Relaxed structures from a DFT study of the aqueous equilibrium [Mo(NH3)(H2O)5]³⁺ ⇌ [Mo(NH3)(OH)(H2O)4]²⁺ + H⁺

They can include metastable forms and fragments. Learned potentials proposed many of the starting structures.

A dissolved species (13 H, 1 Mo, 1 N and 5 O atoms, charge +3, quartet), relaxed in B3LYP-D4 in a continuum of water:
20
pbc="F F F"
Mo 0.083 0.02 -0.004
N -1.925 -0.527 0.638
H -2.175 -0.114 1.543
H -2.036 -1.542 0.741
H -2.643 -0.222 -0.029
O 2.094 0.571 -0.601
O 0.691 -2.027 0.129
O -0.469 2.08 -0.175
O -0.507 -0.267 -2.039
O 0.669 0.297 2.034
H 2.649 -0.099 -1.036
H 2.223 1.402 -1.091
H 1.208 -2.3 0.908
H 1.119 -2.427 -0.649
H -1.148 2.325 -0.828
H -0.669 2.577 0.638
H 0.143 -0.048 -2.731
H -0.911 -1.116 -2.295
H 1.549 0.682 2.196
H 0.055 0.735 2.651

A dissolved species (13 H, 1 Mo, 1 N and 5 O atoms, charge +3, quartet), relaxed in B3LYP-D4 in a continuum of water:
20
pbc="F F F"
Mo -0.009 0.04 -0.014
N 0.388 -1.857 -1.005
H 1.017 -1.755 -1.81
H -0.467 -2.301 -1.358
H 0.831 -2.537 -0.376
O 0.09 1.065 -1.888
O -0.115 -0.996 1.853
O 2.093 0.305 0.277
O -0.379 1.947 0.948
O -2.107 -0.246 -0.327
H 0.797 0.841 -2.519
H 0.027 2.037 -1.87
H -0.711 -1.763 1.935
H -0.235 -0.46 2.657
H 2.47 0.077 1.145
H 2.492 1.153 0.01
H -1.242 2.101 1.372
H 0.297 2.298 1.554
H -2.699 -0.218 0.446
H -2.538 0.269 -1.032

A dissolved species (13 H, 1 Mo, 1 N and 5 O atoms, charge +3, quartet), relaxed in B3LYP-D4 in a continuum of water:
20
pbc="F F F"
Mo -0.04 0.04 -0.047
N 0.107 -2.119 -0.31
H 0.919 -2.389 -0.877
H 0.195 -2.619 0.582
H -0.716 -2.51 -0.783
O -0.132 0.262 -2.173
O -2.175 -0.089 0.001
O -0.221 2.183 0.207
O 2.09 0.211 -0.17
O 0.055 -0.218 2.075
H -2.662 0.704 0.29
H 0.064 2.763 -0.521
H 0.863 0.068 2.537
H 2.653 -0.485 0.215
H -0.934 0.655 -2.562
H 2.49 1.063 0.08
H 0.11 2.584 1.031
H 0.63 0.664 -2.627
H -0.699 0.083 2.613
H -2.596 -0.851 0.439

A dissolved species with 12 outer waters (37 H, 1 Mo, 1 N and 17 O atoms, charge +3, quartet), relaxed in B3LYP-D4 in a continuum of water:
56
pbc="F F F"
Mo 0.002 -1.292 0.469
N -0.542 -3.384 0.048
H 0.285 -3.988 0.029
H -1.164 -3.769 0.765
H -1.02 -3.51 -0.85
O -0.235 -0.786 -1.598
O -2.038 -0.765 0.82
O 0.619 0.686 0.975
O 2.07 -1.802 0.201
O 0.176 -1.878 2.523
H -2.286 0.187 0.641
H 1.136 1.246 0.322
H 1.103 -1.939 2.861
H 2.509 -2.014 1.062
H -0.786 0.035 -1.782
H 2.642 -1.105 -0.234
H 0.06 1.323 1.487
H 0.584 -0.704 -2.172
H -0.382 -1.326 3.139
H -2.732 -1.342 0.366
O 3.521 0.083 -0.992
H 3.175 0.977 -0.757
H 4.485 0.115 -0.901
O 1.887 -0.378 -3.117
H 2.641 -0.29 -2.486
H 2.157 -1.023 -3.789
O -0.697 2.771 2.063
H -0.072 3.47 1.75
H -0.851 2.939 3.005
O 1.996 2.293 -0.592
H 1.566 2.382 -1.484
H 1.831 3.135 -0.112
O 0.828 2.255 -3.044
H 1.202 1.379 -3.273
H -0.094 2.054 -2.772
O -3.708 -2.339 -0.435
H -3.236 -2.471 -1.296
H -4.561 -1.938 -0.661
O -2.077 -2.676 -2.594
H -2.365 -2.587 -3.515
H -1.413 -1.969 -2.448
O 2.854 -2.207 2.787
H 3.196 -3.054 3.114
H 3.429 -1.528 3.177
O -1.708 -0.413 3.684
H -2.108 -0.439 2.792
H -1.476 0.519 3.823
O -1.655 1.388 -2.095
H -2.057 1.646 -1.228
H -2.395 1.252 -2.707
O -2.599 1.807 0.409
H -3.498 2.12 0.589
H -1.998 2.282 1.037
O 1.172 4.476 0.962
H 0.813 5.227 0.461
H 1.814 4.87 1.574

A dissolved species with 12 outer waters (37 H, 1 Mo, 1 N and 17 O atoms, charge +3, quartet), relaxed in B3LYP-D4 in a continuum of water:
56
pbc="F F F"
Mo 0.1 -0.863 -0.37
N 0.572 -2.974 -0.738
H 0.742 -3.178 -1.728
H 1.404 -3.285 -0.227
H -0.204 -3.577 -0.437
O 0.18 -0.553 -2.471
O -1.985 -1.358 -0.554
O -0.403 1.204 0.088
O 2.175 -0.414 -0.223
O 0.01 -1.315 1.711
H -2.578 -0.696 -0.11
H -0.02 1.886 -0.54
H 0.763 -1.021 2.287
H 2.717 -0.68 -1.021
H -0.692 -0.635 -2.943
H 2.434 0.518 0.022
H -0.056 1.472 0.984
H 0.708 0.197 -2.885
H -0.831 -1.065 2.189
H -2.227 -2.284 -0.225
O 0.922 2.959 -1.393
H 0.657 3.911 -1.432
H 1.699 2.895 -0.793
O 3.488 -1.246 -2.369
H 2.933 -1.061 -3.144
H 4.333 -0.808 -2.56
O 0.801 1.947 2.376
H 0.465 2.596 3.012
H 1.151 1.189 2.898
O 2.747 2.12 0.473
H 3.643 2.364 0.75
H 2.169 2.216 1.267
O -2.355 -3.784 0.301
H -3.048 -4.298 -0.14
H -2.64 -3.704 1.25
O -3.088 0.739 0.694
H -3.851 1.282 0.446
H -2.282 1.233 0.431
O -2.296 -0.679 2.88
H -2.717 -0.086 2.212
H -2.26 -0.175 3.707
O 1.515 1.437 -3.528
H 2.469 1.267 -3.526
H 1.364 2.1 -2.805
O 0.087 5.557 -1.583
H 0.653 6.099 -2.156
H 0.056 6.043 -0.743
O -2.306 -1.031 -3.336
H -2.856 -0.268 -3.571
H -2.477 -1.188 -2.383
O 1.937 -0.369 3.335
H 2.859 -0.443 3.042
H 1.926 -0.699 4.247
O -3.098 -3.326 2.86
H -2.566 -3.793 3.523
H -2.846 -2.377 2.948

A dissolved species (12 H, 1 Mo, 1 N and 5 O atoms, charge +2, quartet), relaxed in B3LYP-D4 in a continuum of water:
19
pbc="F F F"
Mo 0.047 -0.138 -0.082
N 1.605 1.4 -0.092
H 1.278 2.312 0.244
H 1.982 1.556 -1.032
H 2.402 1.143 0.5
O 1.062 -1.119 -1.497
O -1.089 0.913 -1.588
O 1.109 -1.202 1.469
O -1.023 0.961 1.531
O -1.56 -1.632 -0.002
H -1.423 1.803 -1.38
H -2.142 -1.69 -0.779
H -1.906 0.636 1.776
H 0.613 -1.909 -1.838
H 1.486 -2.069 1.24
H -1.101 1.927 1.463
H 0.673 -1.306 2.333
H -0.705 0.962 -2.481
H -1.306 -2.547 0.213

A dissolved species (12 H, 1 Mo, 1 N and 5 O atoms, charge +2, quartet), relaxed in B3LYP-D4 in a continuum of water:
19
pbc="F F F"
Mo -0.098 0.074 0.095
N 1.638 1.001 1.057
H 2.054 1.748 0.491
H 2.389 0.33 1.249
H 1.389 1.422 1.958
O -1.211 0.598 1.671
O 1.176 -0.444 -1.656
O -0.548 1.955 -0.87
O -1.776 -0.877 -0.95
O 0.405 -1.81 1.023
H -2.104 0.22 1.672
H 2.061 -0.813 -1.493
H 0.778 -1 -2.348
H -1.35 2.42 -0.576
H -0.548 1.985 -1.842
H -2.047 -1.757 -0.636
H -2.596 -0.361 -1.041
H 0.556 -2.58 0.448
H -0.168 -2.111 1.749

A dissolved species (12 H, 1 Mo, 1 N and 5 O atoms, charge +2, quartet), relaxed in B3LYP-D4 in a continuum of water:
19
pbc="F F F"
Mo -0.013 -0.127 0.184
N -0.422 1.961 0.702
H -1.018 2.439 0.018
H -0.901 2.035 1.606
H 0.434 2.521 0.781
O -0.576 -0.643 2.032
O 0.412 -2.214 -0.348
O 2.032 0.119 0.84
O 0.635 0.472 -1.858
O -2.027 -0.411 -0.536
H -0.463 -1.585 2.233
H 1.31 -2.423 -0.658
H -0.197 -2.647 -0.971
H 2.287 -0.315 1.673
H 2.745 -0.059 0.202
H 0.354 1.334 -2.21
H 0.493 -0.168 -2.576
H -2.734 -0.456 0.132
H -2.353 0.167 -1.248

A dissolved species (12 H, 1 Mo, 1 N and 5 O atoms, charge +2, quartet), relaxed in B3LYP-D4 in a continuum of water:
19
pbc="F F F"
Mo 0.146 0.013 -0.162
N 1.66 -0.763 1.215
H 1.691 -0.248 2.102
H 1.507 -1.748 1.458
H 2.601 -0.705 0.813
O -1.422 -0.457 1.349
O 0.395 1.984 0.687
O 1.594 0.371 -1.494
O -0.131 -1.976 -0.958
O -1.391 0.784 -1.528
H -1.26 -0.204 2.274
H -2.331 -0.175 1.15
H 0.846 2.645 0.133
H -0.384 2.425 1.068
H 1.3 0.853 -2.282
H 0.111 -2.118 -1.889
H -0.993 -2.408 -0.824
H -1.884 1.576 -1.253
H -2.054 0.153 -1.858

A dissolved species with 12 outer waters (36 H, 1 Mo, 1 N and 17 O atoms, charge +2, quartet), relaxed in B3LYP-D4 in a continuum of water:
55
pbc="F F F"
Mo 0.828 -0.265 0.208
N 2.451 1.174 -0.118
H 2.114 2.141 -0.057
H 2.878 1.05 -1.045
H 3.205 1.084 0.57
O 1.649 -1.595 -1.128
O -0.306 0.672 -1.359
O 1.948 -1.195 1.801
O 0.097 1.106 1.734
O -0.869 -1.617 0.585
H -0.76 1.552 -1.205
H -1.437 -1.733 -0.22
H -0.816 0.91 2.051
H 1.048 -1.897 -1.838
H 2.316 -2.065 1.505
H 0.161 2.082 1.504
H 1.368 -1.408 2.588
H 0.077 0.671 -2.283
H -0.626 -2.522 0.93
O -1.62 2.91 -0.872
H -1.965 3.394 -1.637
H -2.412 2.581 -0.363
O 0.265 -1.997 3.711
H -0.517 -1.423 3.683
H 0.027 -2.772 3.156
O -3.633 1.902 0.606
H -3.245 1.198 1.179
H -4.313 1.455 0.08
O 0.396 3.568 0.878
H -0.328 3.535 0.214
H 0.18 4.315 1.482
O -2.354 0.057 2.206
H -1.976 -0.713 1.724
H -2.713 -0.284 3.04
O 3.305 -0.206 -2.787
H 2.798 -0.79 -2.164
H 2.592 0.154 -3.347
O -0.087 -2.212 -3.362
H -0.962 -2.101 -2.927
H -0.165 -2.983 -3.944
O -0.005 -3.891 1.667
H -0.444 -4.746 1.546
H 0.889 -3.968 1.251
O -2.164 -1.389 -1.752
H -3.119 -1.267 -1.863
H -1.766 -0.492 -1.733
O -0.122 5.632 2.655
H -1.044 5.66 2.957
H 0.036 6.513 2.28
O 2.417 -3.508 0.479
H 3.218 -3.995 0.236
H 2.191 -2.887 -0.282
O 0.68 0.368 -3.813
H 0.237 0.817 -4.548
H 0.399 -0.579 -3.861

A dissolved species with 12 outer waters (36 H, 1 Mo, 1 N and 17 O atoms, charge +2, quartet), relaxed in B3LYP-D4 in a continuum of water:
55
pbc="F F F"
Mo 0.744 -0.291 0.198
N 2.421 1.108 -0.065
H 2.208 2.026 0.34
H 2.633 1.268 -1.055
H 3.29 0.785 0.371
O 1.545 -1.618 -1.159
O -0.319 0.707 -1.357
O 1.812 -1.289 1.794
O 0.022 1.05 1.755
O -1.008 -1.57 0.48
H -0.764 1.586 -1.19
H -1.527 -1.756 -0.362
H -0.908 0.873 2.036
H 0.918 -1.889 -1.858
H 2.128 -2.178 1.499
H 0.119 2.033 1.566
H 1.218 -1.466 2.579
H 0.102 0.731 -2.257
H -0.81 -2.456 0.894
O -3.64 2.158 0.671
H -3.306 1.378 1.175
H -4.4 1.83 0.167
O 0.054 -1.968 3.689
H -0.685 -1.343 3.615
H -0.21 -2.734 3.132
O 3.225 -0.572 -2.953
H 2.699 -0.976 -2.203
H 3.923 -0.048 -2.534
O 0.399 3.54 1.023
H -0.293 3.544 0.324
H 0.145 4.247 1.661
O -0.274 -3.861 1.667
H -0.768 -4.685 1.543
H 0.607 -3.989 1.237
O -0.226 5.478 2.905
H -1.168 5.501 3.138
H -0.027 6.382 2.613
O -0.231 -1.985 -3.434
H 0.087 -1.106 -3.746
H -0.133 -2.591 -4.183
O -2.337 -2.085 -1.731
H -2.975 -1.386 -1.94
H -1.642 -2.026 -2.434
O -2.492 0.098 2.09
H -2.877 -0.289 2.89
H -2.125 -0.649 1.562
O -1.563 2.994 -0.83
H -1.867 3.523 -1.582
H -2.378 2.728 -0.323
O 0.882 0.514 -3.74
H 0.882 1.18 -4.443
H 1.828 0.268 -3.565
O 2.153 -3.613 0.44
H 1.984 -2.966 -0.312
H 2.924 -4.147 0.202
